Relaxed structures: amorphous SiO2/HfO2 with an oxide layer of 50% Ba and 50% Mo

Each slab has the added oxide between SiO2 below and HfO2 above. Learned potentials melted, quenched and relaxed it. DFT then relaxed only its middle, for up to 12 steps.

A slab (Ba4Hf24Mo4O112Si24), relaxed in r2SCAN:
168
Lattice="10.5 0 0 0 10.5 0 0 0 30" pbc="T T F"
O 7.251 0.693 5.225
O 4.544 0.043 5.309
O 0.292 7.362 5.256
O 9.718 9.804 5.341
O 1.915 9.595 5.381
O 3.735 7.748 5.45
O 5.562 2.706 5.699
O 0.119 4.393 5.674
Si 0.486 8.895 5.825
Si 3.477 9.357 5.831
Si 5.759 1.071 5.862
Si 8.717 0.44 5.957
O 9.642 1.796 5.955
O 4.323 5.068 5.955
Si 0.344 5.976 6.152
Si 3.5 6.407 6.412
Si 5.507 4.121 6.571
O 1.92 6.02 6.63
Si 10.071 3.192 6.668
O 6.832 5.11 6.702
O 9.479 6.137 7.082
O 8.721 3.647 7.433
O 8.28 10.356 7.428
O 5.866 0.78 7.458
O 0.529 8.757 7.46
O 3.595 9.379 7.459
Si 8.234 5.179 7.569
O 4.152 6.838 7.839
O 6.113 8.684 7.845
O 0.654 3.058 7.884
O 5.189 3.599 8.079
Si 6.819 10.139 8.112
O 2.957 1.893 8.203
Si 4.563 8.34 8.263
O 0.574 0.648 8.456
Si 1.426 1.998 8.773
Si 0.458 9.596 8.832
Si 3.941 3.019 8.884
O 3.012 4.333 9.137
O 7.713 5.376 9.111
O 7.041 10.234 9.686
O 4.357 8.533 9.823
O 1.728 9.18 9.844
O 9.628 9.46 9.771
O 4.547 2.274 10.164
O 1.5 2.677 10.276
Si 1.904 4.323 10.342
O 0.663 5.265 10.461
Si 7.159 5.026 10.609
Si 8.345 10.006 10.629
Si 3.108 9.061 10.715
O 5.549 5.348 10.866
O 7.422 3.46 11.005
O 8.491 0.963 11.334
O 3.634 10.472 11.325
Si 4.402 1.419 11.51
O 2.941 5.007 11.527
O 7.954 6.176 11.495
O 8.007 8.819 11.674
O 3.034 7.78 11.777
Si 7.413 2.072 11.899
O 5.953 1.313 12.018
Mo 4.265 6.255 11.969
O 5.747 7.515 12.258
Si 7.35 7.468 12.29
O 3.496 2.28 12.514
Ba 0.302 6.592 12.54
O 0.696 9.346 13.004
O 7.871 2.406 13.409
O 4.221 5.864 13.595
O 6.947 4.913 13.804
O 8.048 7.439 13.781
Si 3.034 2.243 14.071
O 9.631 4.284 14.071
O 1.587 2.986 14.174
Si 8.004 3.834 14.227
O 2.75 0.605 14.314
Mo 1.376 9.882 14.509
Si 0.561 4.022 14.916
O 1.262 5.488 14.921
O 4.221 2.696 15.006
O 2.062 8.435 15.311
O 0.168 0.158 15.437
Mo 8.246 7.638 15.622
O 7.742 3.457 15.816
O 9.937 7.947 15.766
Ba 5.213 4.853 15.98
O 7.303 9.01 16.041
Ba 5.865 0.904 16.058
O 0.065 3.384 16.321
O 7.76 6.183 16.578
Hf 1.574 6.842 16.587
O 3.384 6.299 17.074
Hf 8.984 4.321 17.21
O 10.468 5.817 17.3
O 3.846 1.23 17.37
Ba 0.183 1.22 18.034
O 1.457 7.843 18.331
O 8.49 2.812 18.454
O 2.273 2.676 18.747
O 2.272 0.045 18.932
O 8.606 0.048 18.888
O 5.402 2.481 18.942
O 5.466 5.245 18.852
O 5.446 7.754 18.89
O 5.638 10.499 18.864
O 8.758 5.263 19.039
O 8.829 7.769 18.951
Mo 3.563 1.442 19.086
Hf 3.739 6.509 19.137
O 1.897 5.428 19.191
Hf 0.051 6.581 19.291
Hf 7.128 1.327 19.406
Hf 7.113 6.703 19.409
O 0.133 2.893 20.284
O 3.484 8.113 20.398
Hf 5.347 9.233 20.391
Hf 8.929 9.289 20.436
Hf 1.871 3.91 20.472
Hf 5.406 3.941 20.469
Hf 8.94 3.874 20.537
Hf 1.812 9.324 20.48
O 0.21 8.075 20.647
O 3.668 2.792 20.674
O 7.2 2.818 20.791
O 7.115 8.139 20.777
O 0.145 0.05 20.89
O 3.771 0.193 20.852
O 3.797 5.355 20.885
O 7.084 5.383 20.949
O 7.14 0.119 20.994
O 0.048 5.342 20.959
O 1.907 4.215 22.586
O 5.407 4.213 22.584
O 8.904 4.216 22.587
O 1.908 9.466 22.583
O 5.405 9.462 22.584
O 8.904 9.465 22.581
O 1.907 1.492 22.779
O 5.406 1.489 22.779
O 8.905 1.491 22.778
O 1.905 6.74 22.777
O 5.406 6.738 22.779
O 8.905 6.74 22.778
Hf 0.156 0.378 23.066
Hf 3.655 0.375 23.07
Hf 7.155 0.375 23.069
Hf 0.155 5.626 23.07
Hf 3.655 5.624 23.067
Hf 7.155 5.624 23.07
Hf 1.907 2.961 24.17
Hf 5.407 2.959 24.168
Hf 8.906 2.96 24.169
Hf 1.907 8.211 24.166
Hf 5.406 8.208 24.168
Hf 8.906 8.211 24.165
O 0.156 4.254 24.542
O 3.657 4.252 24.54
O 7.153 4.251 24.542
O 0.155 9.504 24.535
O 3.655 9.501 24.541
O 7.156 9.502 24.541
O 0.156 1.812 24.594
O 3.656 1.81 24.596
O 7.157 1.81 24.595
O 0.156 7.063 24.593
O 3.655 7.06 24.592
O 7.156 7.06 24.594

A slab (Ba4Hf24Mo4O112Si24), relaxed in r2SCAN:
168
Lattice="10.5 0 0 0 10.5 0 0 0 30" pbc="T T F"
O 6.674 5.241 5.181
O 9.338 4.465 5.321
O 5.724 2.921 5.425
O 8.583 6.984 5.41
O 5.652 0.36 5.554
O 3.814 4.537 5.636
O 7.84 9.416 5.649
O 0.932 2.723 5.697
O 0.122 8.522 5.652
Si 8.158 5.497 5.81
O 5.369 8.294 5.801
O 1.144 0.239 5.895
Si 5.435 4.437 5.879
O 3.397 1.702 5.988
O 3.029 6.829 6.017
Si 9.041 8.372 6.066
Si 5.002 1.686 6.171
Si 6.322 9.556 6.215
Si 0.051 3.935 6.275
Si 1.845 1.586 6.398
O 1.177 5.092 6.497
O 2.973 9.179 6.542
Si 1.333 9.261 6.499
Si 2.759 5.348 6.598
Si 4.019 7.942 6.633
O 5.596 4.886 7.442
O 8.157 5.403 7.438
O 5.412 1.902 7.716
O 9.838 3.473 7.67
O 8.956 8.503 7.688
O 6.14 9.698 7.832
O 1.737 1.59 8.017
O 4.577 7.365 8.069
O 0.969 8.95 8.056
O 3.217 5.222 8.181
Si 8.679 4.283 8.488
Si 4.744 5.787 8.495
Si 9.995 9.21 8.701
O 9.903 0.354 8.75
O 7.448 3.324 8.946
Si 6.216 2.309 9.075
Si 0.752 1.179 9.215
Si 6.009 10.007 9.403
O 6.8 0.907 9.674
O 9.227 4.891 9.915
O 5.365 5.69 9.934
O 0.563 2.564 10.003
O 5.056 2.956 9.975
O 9.909 8.511 10.146
O 6.666 8.732 10.134
O 4.539 10.259 10.103
O 1.514 0.177 10.243
Ba 1.491 6.364 10.548
O 2.805 3.355 11.254
Si 1.249 2.952 11.428
Si 4.416 3.079 11.452
Si 9.214 4.287 11.517
Si 4.998 5.954 11.541
O 3.58 6.619 11.61
Si 4.427 0.022 11.738
O 8.624 2.844 11.662
Si 6.633 8.466 11.743
Si 9.732 8.526 11.805
Si 1.454 0.137 11.872
O 0.397 4.252 11.859
O 4.668 1.602 12.11
O 6.219 6.942 12.056
O 5.05 4.403 12.161
O 8.171 8.859 12.177
O 10.361 7.188 12.335
O 0.126 9.812 12.303
O 2.933 10.13 12.279
O 1.088 1.645 12.372
O 5.604 9.583 12.366
O 8.675 5.34 12.615
Ba 8.603 1.143 13.409
Mo 9.371 6.275 14.189
O 2.632 2.326 14.379
O 9.07 7.944 14.575
O 1.981 8.106 14.638
O 4.683 6.976 14.697
O 6.471 0.287 14.878
O 0.387 5.848 14.996
O 0.351 0.593 15.057
O 7.074 2.933 15.175
O 8.269 5.507 15.271
Mo 1.463 1.905 15.557
Mo 3.253 7.437 15.586
O 0.416 3.359 15.871
Mo 6.453 1.556 16.059
Ba 5.998 5.257 16.393
O 2.742 5.843 16.453
O 4.894 2.018 16.742
O 3.679 8.683 16.758
Ba 10.227 9.048 16.847
Hf 0.882 5.02 16.96
O 2.316 1.586 17.059
O 7.68 1.127 17.304
O 10.28 6.362 17.933
O 2.113 4.094 18.311
O 7.409 6.746 18.264
O 1.746 9.899 18.343
O 9.896 0.442 18.541
O 10.075 3.737 18.474
O 7.489 3.791 18.468
Hf 3.66 2.034 18.62
O 4.696 3.865 18.583
O 4.752 7.094 18.628
O 4.534 0.185 18.707
O 2.202 7.141 18.663
Hf 8.812 2.048 18.844
Hf 3.394 8.862 18.913
Hf 8.66 5.404 18.955
Hf 3.457 5.534 19.094
O 7.176 9.074 19.796
O 2.021 1.906 19.857
Hf 0.787 0.032 19.986
Hf 6.279 7.27 19.97
Hf 6.023 0.086 20.141
O 7.24 1.781 20.067
Hf 0.925 3.658 20.099
Hf 6.124 3.716 20.105
Hf 0.871 7.241 20.194
O 10.092 8.821 20.444
O 4.737 2.063 20.482
O 2.06 5.372 20.52
O 7.306 5.445 20.468
O 10.018 5.507 20.53
O 2.129 8.891 20.547
O 10.005 2.073 20.554
O 4.794 5.392 20.594
O 4.771 8.883 20.564
O 0.683 0.181 22.213
O 5.932 0.172 22.208
O 0.677 3.69 22.21
O 5.926 3.676 22.203
O 0.685 7.195 22.22
O 5.933 7.171 22.211
O 3.402 0.179 22.405
O 8.652 0.18 22.409
O 3.397 3.679 22.396
O 8.649 3.685 22.403
O 3.403 7.182 22.408
O 8.655 7.184 22.415
Hf 4.513 1.93 22.685
Hf 9.762 1.934 22.69
Hf 4.517 5.428 22.687
Hf 9.767 5.434 22.699
Hf 4.518 8.929 22.692
Hf 9.771 8.934 22.704
Hf 1.929 0.183 23.798
Hf 7.178 0.177 23.796
Hf 1.929 3.682 23.793
Hf 7.175 3.678 23.791
Hf 1.934 7.184 23.803
Hf 7.18 7.176 23.8
O 0.628 1.941 24.164
O 3.072 1.933 24.215
O 5.877 1.929 24.162
O 8.319 1.93 24.215
O 0.636 5.438 24.173
O 3.079 5.428 24.214
O 5.881 5.421 24.165
O 8.324 5.427 24.224
O 0.634 8.942 24.184
O 3.078 8.934 24.22
O 5.883 8.925 24.169
O 8.324 8.93 24.226

A slab (Ba4Hf24Mo4O112Si24), relaxed in r2SCAN:
168
Lattice="10.5 0 0 0 10.5 0 0 0 30" pbc="T T F"
O 9.456 5.36 5.171
O 6.75 5.894 5.193
O 4.896 7.964 5.167
O 4.37 0.25 5.468
O 0.571 7.324 5.468
O 1.628 4.806 5.554
O 4.18 5.397 5.625
O 2.514 9.02 5.569
Si 5.356 6.507 5.786
O 6.089 2.103 5.934
O 3.513 2.834 5.912
Si 0.357 5.767 5.907
Si 4.083 9.208 5.892
O 0.042 10.028 5.922
Si 8.049 5.33 5.998
Si 1.043 8.726 6.128
Si 3.06 4.377 6.226
Si 4.574 1.642 6.286
O 7.927 3.803 6.506
O 8.487 1.21 6.703
Si 7.349 2.369 6.915
Si 9.803 0.37 7.126
O 8.207 6.273 7.319
O 5.62 6.753 7.369
O 0.142 5.611 7.528
O 4.476 9.098 7.472
O 1.114 8.47 7.72
O 0.369 1.413 7.83
O 2.906 4.525 7.849
O 4.504 1.344 7.89
Si 4.758 7.742 8.306
O 9.441 9.755 8.254
Si 9.351 6.058 8.432
O 6.78 2.412 8.451
O 3.315 7.041 8.473
Si 0.017 8.71 8.878
Si 5.579 1.48 9.132
Si 3.334 5.494 9.082
Si 0.696 1.238 9.389
O 9.818 7.376 9.363
O 9.396 4.782 9.458
O 2.171 1.772 9.551
O 4.879 5.301 9.641
O 6.222 0.14 9.786
O 7.456 6.202 9.765
O 5.396 7.806 9.786
O 0.784 9.97 9.893
O 4.633 2.083 10.327
Si 5.943 6.361 10.298
O 10.128 1.895 10.391
O 2.412 5.148 10.351
O 7.536 3.191 10.748
Si 3.145 1.757 10.856
Mo 8.179 4.738 10.866
O 8.526 10.478 11.091
Si 6.882 10.188 11.261
O 2.823 0.274 11.492
Si 1.428 9.936 11.619
Si 9.467 1.127 11.698
O 2.621 2.896 11.847
O 6.364 5.665 11.786
O 6.844 8.7 11.761
Si 2.569 4.542 11.883
O 1.374 8.45 12.052
O 0.287 0.382 12.323
O 6.41 0.816 12.345
O 9.046 5.007 12.331
O 4.045 4.963 12.447
O 8.704 2.017 12.806
O 1.462 5.061 12.853
Ba 9.1 8.104 12.926
O 6.231 3.34 12.97
Si 5.54 4.769 12.993
Si 7.048 1.937 13.357
Ba 2.383 7.229 14.278
O 5.628 5.438 14.434
Ba 0.16 3.592 14.539
O 10.074 6.279 14.726
O 7.562 7.103 14.762
O 7.035 1.687 14.883
O 0.009 9.063 15.044
O 0.963 1.242 15.186
O 4.872 7.799 15.213
Si 6.053 6.735 15.36
O 2.56 9.528 15.755
Mo 8.834 6.167 15.949
O 8.411 4.503 15.967
O 1.837 5.116 15.976
Mo 0.916 10.232 16.033
O 6.333 9.528 16.765
O 6.501 6.352 16.864
O 9.489 0.085 17.006
Hf 4.344 8.918 16.974
O 2.912 7.281 17.097
O 9.06 7.561 17.133
Ba 6.298 1.897 17.36
O 10.269 5.529 17.428
Mo 1.688 5.989 17.529
O 4.045 0.208 17.613
Hf 8.053 9.285 17.564
O 1.246 0.076 17.865
O 8.579 2.584 18.662
O 2.168 4.901 18.741
O 4.9 8.098 18.739
O 4.223 2.467 18.829
Hf 9.947 1.069 18.892
O 0.879 7.323 18.866
Hf 2.811 1.077 18.997
O 1.114 2.322 18.973
O 8.005 0.064 19.103
Hf 6.146 6.409 19.055
O 7.917 7.964 19.224
O 5.007 4.939 19.274
O 7.817 5.252 19.286
Hf 9.502 6.442 19.257
O 2.865 9.803 20.035
O 10.108 4.761 20.248
O 10.216 9.998 20.192
Hf 8.29 3.498 20.358
Hf 4.492 3.491 20.504
Hf 1.245 8.53 20.464
Hf 1.203 3.552 20.635
Hf 4.601 8.737 20.669
Hf 8.189 9.34 20.756
O 2.829 1.912 20.915
O 9.823 2.167 20.905
O 6.446 2.791 20.854
O 6.029 7.12 20.93
O 9.836 7.552 20.949
O 6.28 9.752 20.852
O 2.875 7.49 20.992
O 2.837 4.412 21.088
O 1.097 0.325 22.538
O 4.607 0.325 22.54
O 8.098 0.323 22.543
O 1.097 5.575 22.539
O 4.604 5.576 22.541
O 8.098 5.572 22.542
O 1.097 2.849 22.731
O 8.097 2.848 22.739
O 4.6 2.85 22.733
O 1.099 8.1 22.731
O 4.602 8.1 22.734
O 8.1 8.099 22.736
Hf 2.849 1.736 23.022
Hf 6.348 1.733 23.028
Hf 9.847 1.734 23.025
Hf 2.85 6.986 23.022
Hf 6.35 6.983 23.026
Hf 9.848 6.984 23.024
Hf 1.099 4.32 24.12
Hf 4.599 4.319 24.123
Hf 8.098 4.319 24.126
Hf 1.101 9.57 24.121
Hf 4.603 9.57 24.123
Hf 8.101 9.569 24.125
O 2.85 0.362 24.491
O 6.349 0.36 24.501
O 9.849 0.362 24.498
O 2.847 3.172 24.546
O 9.849 3.171 24.55
O 2.848 5.612 24.492
O 6.348 5.61 24.5
O 9.847 5.612 24.497
O 2.85 8.422 24.548
O 9.852 8.421 24.549
O 6.346 3.169 24.553
O 6.351 8.419 24.552

A slab (Ba4Hf24Mo4O112Si24), relaxed in r2SCAN:
168
Lattice="10.5 0 0 0 10.5 0 0 0 30" pbc="T T F"
O 3.771 7.743 5.107
O 9.585 5.311 5.21
O 9.465 2.635 5.333
O 9.933 0.17 5.385
O 1.26 6.575 5.384
O 5.697 9.625 5.388
O 1.648 9.165 5.485
O 7.476 1.032 5.748
Si 2.315 7.725 5.803
O 9.752 8.157 5.764
Si 10.224 6.617 5.949
O 6.062 6.858 5.878
Si 5.131 8.196 5.894
Si 9.016 1.282 6.101
O 4.958 1.707 6.084
Si 9.757 3.975 6.139
Si 0.182 9.459 6.101
Si 6.038 0.501 6.21
O 5.662 4.224 6.452
O 0.708 3.971 6.856
Si 4.71 3.021 7.022
O 3.136 3.356 7.05
Si 5.891 5.716 7.052
O 8.655 4.036 7.327
O 2.402 7.455 7.413
O 9.818 6.382 7.52
O 4.741 8.423 7.465
O 9.345 1.273 7.722
O 0.458 9.829 7.677
O 6.136 0.165 7.77
Si 1.774 3.389 7.921
O 4.539 5.926 7.944
O 7.151 5.95 8.041
Si 8.667 5.42 8.161
Si 3.788 7.325 8.22
O 1.317 1.88 8.352
Si 0.189 0.711 8.511
O 5.104 2.772 8.567
O 1.79 4.391 9.22
Si 6.505 10.212 9.3
O 7.808 9.2 9.547
O 8.946 5.285 9.703
O 3.583 7.669 9.723
O 6.691 1.144 10.007
Si 5.689 2.431 10.03
O 10.433 0.559 10.105
O 5.253 9.585 10.181
O 10.472 8.587 10.492
O 9.322 2.701 10.609
O 6.676 3.576 10.627
Si 3.923 8.87 10.715
Si 1.721 4.734 10.819
Si 8.861 8.776 10.778
O 2.527 9.69 10.841
O 4.416 2.194 10.971
Si 9.253 5.749 11.198
O 2.817 5.858 11.248
O 0.339 5.452 11.344
O 8.579 7.255 11.412
Si 8.04 3.298 11.453
Si 1.13 9.136 11.529
O 2.125 3.389 11.606
Mo 9.654 1.179 11.8
O 8.549 9.916 11.905
O 4.165 8.035 12.128
Si 3.53 2.773 12.216
O 8.443 4.717 12.162
O 7.999 1.976 12.427
Si 2.92 6.94 12.438
O 1.602 7.884 12.494
O 0.5 10.233 12.509
O 4.395 4.042 12.794
O 0.031 2.042 12.958
O 3.262 1.687 13.311
Ba 6.56 8.592 13.705
O 3.186 6.168 13.828
Si 4.41 5.07 14.018
O 5.771 5.982 14.031
O 6.724 1.006 14.511
Ba 1.781 0.733 14.787
O 4.617 9.806 15.16
O 4.481 4.323 15.445
O 7.555 3.719 15.521
Hf 6.6 5.517 15.825
Mo 7.106 1.959 15.88
O 7.536 7.198 15.9
O 0.12 2.671 16.022
O 4.436 7.456 16.505
O 8.346 1.028 16.665
Mo 4.444 9.172 16.774
O 5.587 2.067 16.872
O 2.266 4.381 16.92
O 2.473 1.968 17.301
O 2.821 9.715 17.337
Mo 0.909 3.249 17.418
Hf 4.158 3.494 17.392
O 5.735 5.008 17.532
Ba 8.575 9.06 17.752
O 5.819 9.785 17.808
O 10.389 4.564 18.189
Ba 2.283 6.572 18.256
O 0.655 2.132 18.965
Hf 2.307 0.66 19.121
O 3.936 4.515 19.129
O 10.432 7.219 19.072
O 4.151 1.995 19.165
O 4.485 7.234 19.222
O 7.29 1.593 19.324
O 7.512 6.985 19.267
O 7.542 4.44 19.373
Hf 5.768 5.583 19.544
O 0.997 9.781 19.517
Hf 5.644 0.59 19.642
Hf 9.157 5.644 19.592
O 3.742 10.004 19.909
O 8.981 9.293 20.397
Hf 0.292 8.352 20.703
O 6.025 9.428 20.731
Hf 7.568 2.894 20.784
Hf 3.843 3.212 20.849
Hf 4.154 8.264 20.836
Hf 0.481 2.86 20.93
O 2.052 4.126 20.926
O 9.485 4.191 20.887
O 5.659 4.154 20.996
O 2.228 7.543 21.046
Hf 7.515 8.144 20.956
O 2.232 1.542 21.131
O 9.231 6.835 21.346
O 5.678 1.638 21.36
O 9.242 1.727 21.383
O 5.758 6.869 21.366
O 0.477 2.812 22.975
O 3.983 2.812 22.969
O 7.481 2.813 22.972
O 0.482 8.063 22.985
O 3.984 8.064 22.985
O 7.486 8.066 22.987
O 0.482 0.286 23.173
O 3.982 0.284 23.172
O 7.482 0.285 23.18
O 0.484 5.537 23.173
O 3.983 5.538 23.169
O 7.483 5.54 23.174
Hf 2.232 1.402 23.456
Hf 5.732 1.4 23.457
Hf 9.231 1.403 23.461
Hf 2.234 6.654 23.466
Hf 5.733 6.655 23.465
Hf 9.233 6.656 23.467
Hf 0.482 4.066 24.559
Hf 3.982 4.065 24.554
Hf 7.481 4.064 24.558
Hf 0.482 9.319 24.568
Hf 3.982 9.319 24.569
Hf 7.482 9.317 24.572
O 2.233 2.773 24.925
O 5.731 2.771 24.926
O 9.229 2.773 24.933
O 2.232 8.025 24.939
O 5.734 8.023 24.941
O 9.235 8.025 24.943
O 2.234 5.213 24.987
O 5.73 5.212 24.987
O 9.232 5.213 24.987
O 2.232 10.469 24.99
O 5.729 10.466 24.993
O 9.233 10.468 24.994

A slab (Ba4Hf24Mo4O112Si24), relaxed in r2SCAN:
168
Lattice="10.5 0 0 0 10.5 0 0 0 30" pbc="T T F"
O 0.125 0.099 5.104
O 0.422 7.996 5.161
O 2.744 9.601 5.31
O 8.546 9.056 5.407
O 8.246 1.367 5.528
Si 1.164 9.407 5.569
O 7.656 3.997 5.712
O 8.871 6.288 5.671
Si 9.131 0.048 5.81
Si 9.46 7.758 5.891
O 6.388 6.367 6.247
O 4.395 0.877 6.26
O 4.925 8.612 6.325
Si 7.702 5.45 6.447
Si 7.792 2.586 6.517
Si 3.871 9.848 6.495
O 3.899 6.18 6.968
Si 5.206 7.167 7.008
O 3.931 3.467 7.071
O 6.352 2.299 7.171
O 1.158 9.436 7.181
Si 4.771 2.083 7.303
O 9.299 10.493 7.44
O 9.624 7.905 7.526
O 8.867 2.793 7.729
Si 3.706 4.853 7.903
Si 10.282 9.322 7.987
O 7.91 5.144 8.052
O 3.472 9.816 8.083
O 2.251 5.004 8.602
O 5.641 7.363 8.573
O 4.45 1.598 8.816
Si 8.786 3.986 8.84
O 10.209 4.646 9.1
O 4.821 4.939 9.124
Si 3.993 0.117 9.411
O 0.019 9.446 9.531
Si 1.174 4.668 9.727
Si 5.37 6.354 9.835
O 8.063 3.451 10.143
O 5.241 9.925 10.178
O 1.415 3.193 10.4
O 2.911 0.425 10.597
O 6.752 6.037 10.658
O 1.304 5.767 10.88
O 4.3 6.762 10.955
Si 10.297 9.241 11.105
O 9.698 7.784 11.391
Ba 4.649 3.11 11.741
Si 8.273 3.112 11.706
O 9.456 10.487 11.658
O 1.273 9.312 11.762
Si 5.487 9.907 11.817
O 7.591 1.706 11.945
Si 0.909 2.953 11.95
Si 2.154 0.114 12.03
O 9.825 3.231 12.098
O 7.061 9.675 12.138
Si 6.948 5.752 12.248
O 1.314 1.471 12.349
O 4.954 0.764 12.472
O 7.277 4.165 12.456
Si 1.521 5.647 12.495
O 4.76 8.635 12.487
Si 8.17 0.308 12.605
Si 4.297 7.075 12.681
O 1.782 4.043 12.78
O 2.802 6.467 12.906
O 5.533 5.976 13.003
O 8.092 6.578 12.964
Si 9.593 7.282 12.957
O 0.163 6.085 13.193
O 2.812 10.346 13.482
O 9.625 8.443 13.989
O 8.362 0.435 14.15
O 4.339 2.605 14.217
O 4.223 7.352 14.545
Mo 3.958 0.919 14.584
Ba 7.144 8.485 14.818
O 5.332 0.153 15.356
O 0.304 3.111 15.366
Ba 0.048 0.173 15.566
O 2.853 1.093 15.883
O 1.446 8.218 15.947
O 0.074 5.811 16.231
Ba 5.95 3.804 16.277
Mo 4.148 7.108 16.324
O 8.467 4.404 16.422
O 5.771 6.538 16.47
O 3.098 5.685 16.65
Mo 9.981 3.556 16.822
Mo 0.305 7.362 16.931
O 9.441 8.567 16.856
O 3.992 8.788 17.022
O 6.922 8.968 17.128
O 9.393 1.909 17.208
O 6.563 1.654 17.464
Hf 5.706 10.414 17.682
O 0.856 3.911 18.153
O 1.416 7.213 18.459
O 3.628 3.468 18.577
O 6.165 4.513 18.589
O 3.93 6.92 18.701
O 9.359 6.858 18.716
Hf 8.216 8.762 18.704
O 4.06 0.108 18.79
Hf 2.665 5.241 18.833
O 1.612 10.493 18.782
O 9.383 10.467 18.806
Hf 7.997 1.599 19.032
O 8.873 3.657 18.984
Hf 2.892 8.869 19.115
Hf 2.856 1.694 19.198
O 6.897 10.271 19.266
Hf 7.769 5.429 19.37
O 6.863 7.343 19.387
Hf 0.171 0.039 20.317
O 1.212 1.98 20.291
O 6.72 2.317 20.289
Hf 5.299 3.583 20.303
Hf 10.434 3.6 20.3
O 1.246 5.297 20.273
Hf 5.189 6.888 20.382
Hf 0.108 7.074 20.391
O 1.337 8.72 20.508
O 3.87 5.263 20.623
O 9.305 1.742 20.739
O 4.032 8.576 20.7
O 9.253 8.715 20.691
O 3.903 2.028 20.769
O 9.255 5.361 20.846
O 6.493 5.275 20.909
O 5.13 0.044 22.438
O 10.382 0.045 22.449
O 5.13 3.551 22.443
O 5.129 7.044 22.44
O 10.382 7.042 22.449
O 10.381 3.548 22.45
O 2.603 0.044 22.636
O 7.854 0.045 22.639
O 2.6 3.548 22.63
O 7.855 3.546 22.64
O 2.599 7.042 22.636
O 7.854 7.046 22.642
Hf 3.719 1.797 22.917
Hf 8.972 1.795 22.93
Hf 3.72 5.295 22.922
Hf 8.972 5.297 22.933
Hf 3.718 8.793 22.919
Hf 8.97 8.796 22.932
Hf 1.137 0.044 24.03
Hf 6.38 0.044 24.024
Hf 1.138 3.545 24.031
Hf 6.384 3.546 24.027
Hf 1.135 7.043 24.034
Hf 6.379 7.045 24.028
O 2.284 1.798 24.447
O 5.087 1.796 24.392
O 10.341 1.795 24.404
O 5.086 5.304 24.401
O 10.339 5.301 24.41
O 5.087 8.797 24.392
O 10.343 8.797 24.403
O 7.528 1.795 24.451
O 2.284 5.29 24.454
O 7.527 5.294 24.455
O 2.285 8.792 24.453
O 7.528 8.796 24.455
